Relaxed surfaces of YCu2Si2 (P4/nmm)

Miller indices refer to the conventional cell with roughly a = 4.0 Å, c = 9.8 Å. A slab's termination, or an adsorbate's site, needn't be the most stable one. Unless it was free, the lattice is the bulk crystal's, which may come from another functional.

A (112) slab (20 Cu, 20 Si and 10 Y atoms), relaxed in r2SCAN:
50
Lattice="5.6284 0 0 0 11.3437 0 0 0 26.233" pbc="T T F"
Si 0 10.293 7.588
Cu 0 4.421 7.876
Si 1.641 2.791 8.156
Si 3.987 2.791 8.156
Y 2.814 11.28 8.183
Cu 1.284 8.525 8.345
Cu 4.345 8.525 8.345
Cu 0 1.086 8.44
Y 2.814 5.612 8.378
Si 0 6.575 8.696
Si 2.814 8.945 10.028
Cu 2.814 3.237 10.243
Si 1.267 1.492 10.51
Si 4.362 1.492 10.51
Cu 1.377 7.137 10.635
Cu 4.251 7.137 10.635
Y 0 10.048 10.711
Y 0 4.327 10.789
Cu 2.814 11.104 11.074
Si 2.814 5.311 11.291
Si 0 7.61 12.523
Cu 0 1.817 12.577
Y 2.814 8.57 13.019
Si 1.558 0.086 13.117
Si 4.07 0.086 13.117
Cu 1.383 5.758 13.117
Cu 4.245 5.758 13.117
Y 2.814 2.946 13.214
Si 0 3.907 13.71
Cu 0 9.7 13.656
Si 2.814 6.206 14.942
Cu 2.814 0.412 15.159
Y 0 7.19 15.444
Y 0 1.469 15.522
Cu 1.377 4.38 15.598
Cu 4.251 4.38 15.598
Si 1.267 10.025 15.723
Si 4.362 10.025 15.723
Cu 2.814 8.28 15.99
Si 2.814 2.572 16.205
Si 0 4.941 17.538
Cu 0 10.431 17.793
Cu 1.284 2.991 17.888
Cu 4.345 2.991 17.888
Y 2.814 5.904 17.855
Y 2.814 0.237 18.05
Si 1.641 8.725 18.077
Si 3.987 8.725 18.077
Cu 0 7.096 18.357
Si 0 1.224 18.645

A (111) slab (32 Cu, 32 Si and 16 Y atoms), relaxed in r2SCAN:
80
Lattice="5.6284 0 0 0 20.4861 0 0 0 26.1237" pbc="T T F"
Cu 1.416 19.436 7.798
Cu 4.212 19.436 7.798
Cu 2.814 15.417 8.185
Cu 0 5.516 8.393
Y 0 16.681 8.385
Si 2.814 17.718 8.366
Y 2.814 6.788 8.652
Si 0 7.756 8.82
Si 1.167 13.934 8.887
Si 4.461 13.934 8.887
Si 1.651 4.012 8.987
Si 3.978 4.012 8.987
Si 0 0.17 9.105
Si 2.814 10.094 9.433
Y 2.814 1.259 9.587
Cu 2.814 12.386 9.628
Cu 0 2.443 9.663
Y 0 11.228 9.707
Cu 1.401 18.849 10.217
Cu 4.227 18.849 10.217
Cu 1.375 8.636 10.517
Cu 4.253 8.636 10.517
Cu 0 14.92 10.794
Cu 2.814 4.807 10.98
Y 2.814 16.131 10.993
Y 0 5.983 11.299
Si 0 17.202 11.258
Si 2.814 7.051 11.593
Si 1.572 13.336 11.558
Si 4.056 13.336 11.558
Si 1.246 3.204 11.684
Si 4.383 3.204 11.684
Si 2.814 19.808 11.882
Y 0 0.408 12.145
Si 0 9.567 12.208
Y 2.814 10.647 12.41
Cu 2.814 1.61 12.471
Cu 0 11.9 12.613
Cu 1.429 18.151 12.872
Cu 4.2 18.151 12.872
Cu 1.385 7.939 13.251
Cu 4.243 7.939 13.251
Cu 2.814 14.19 13.51
Cu 0 3.994 13.653
Y 0 15.443 13.713
Si 2.814 16.523 13.916
Y 2.814 5.196 13.979
Si 0 6.282 14.242
Si 1.569 2.4 14.44
Si 4.06 2.4 14.44
Si 0 19.039 14.531
Si 1.242 12.754 14.565
Si 4.387 12.754 14.565
Y 2.814 20.107 14.825
Si 2.814 8.888 14.865
Cu 0 0.797 15.144
Y 0 9.959 15.13
Cu 2.814 11.17 15.33
Cu 1.439 17.454 15.607
Cu 4.189 17.454 15.607
Cu 1.413 7.241 15.907
Cu 4.215 7.241 15.907
Y 2.814 14.862 16.416
Cu 2.814 3.161 16.461
Y 0 4.345 16.537
Cu 0 13.704 16.496
Si 0 15.995 16.691
Si 2.814 5.434 17.019
Si 1.164 1.592 17.136
Si 4.465 1.592 17.136
Si 1.647 12.156 17.236
Si 3.981 12.156 17.236
Si 2.814 18.334 17.303
Y 0 19.302 17.472
Cu 2.814 0.088 17.731
Y 2.814 9.409 17.738
Si 0 8.372 17.758
Cu 0 10.673 17.939
Cu 1.398 6.654 18.326
Cu 4.23 6.654 18.326

A (101) slab (12 Cu, 12 Si and 6 Y atoms), relaxed in r2SCAN:
30
Lattice="3.9799 0 0 0 10.6226 0 0 0 26.3904" pbc="T T F"
Y 0.995 2.042 7.959
Si 2.985 4.164 8.555
Si 2.985 0.153 8.923
Cu 0.995 9.604 8.885
Cu 0.995 5.305 9.027
Si 0.995 7.487 9.839
Cu 2.985 2.242 10.087
Cu 2.985 8.75 10.333
Si 0.995 3.479 10.463
Y 2.985 5.791 11.35
Y 0.995 0.392 11.376
Cu 0.995 7.999 12.184
Si 2.985 2.701 12.376
Si 2.985 9.163 12.726
Cu 0.995 3.971 12.754
Cu 2.985 0.687 13.636
Si 0.995 6.117 13.664
Si 0.995 1.957 14.014
Cu 2.985 7.281 14.207
Y 2.985 4.266 15.014
Y 0.995 9.49 15.041
Si 2.985 1.179 15.928
Cu 0.995 6.53 16.058
Cu 0.995 2.416 16.304
Si 2.985 7.794 16.551
Cu 2.985 9.976 17.363
Si 0.995 4.505 17.467
Cu 2.985 5.677 17.505
Si 0.995 0.494 17.835
Y 2.985 2.616 18.431

A (100) slab (12 Cu, 12 Si and 6 Y atoms), relaxed in r2SCAN:
30
Lattice="3.9799 0 0 0 9.8488 0 0 0 25.2498" pbc="T T F"
Si 0.995 1.089 7.514
Cu 0.995 3.486 7.548
Si 2.985 4.916 7.628
Y 0.995 7.361 7.779
Cu 2.985 9.801 7.77
Si 0.995 4.845 9.432
Y 2.985 2.37 9.563
Si 2.985 8.473 9.65
Cu 2.985 6.128 9.733
Cu 0.995 9.8 9.672
Cu 0.995 3.627 11.487
Si 0.995 1.295 11.613
Cu 2.985 9.82 11.623
Y 0.995 7.404 11.676
Si 2.985 4.923 11.755
Si 0.995 4.926 13.495
Cu 0.995 0.028 13.627
Y 2.985 2.444 13.574
Si 2.985 8.554 13.636
Cu 2.985 6.222 13.763
Cu 0.995 3.721 15.516
Cu 2.985 0.048 15.577
Si 0.995 1.376 15.6
Y 0.995 7.479 15.687
Si 2.985 5.004 15.817
Cu 0.995 0.048 17.48
Y 2.985 2.488 17.471
Si 0.995 4.933 17.621
Cu 2.985 6.363 17.702
Si 2.985 8.759 17.735
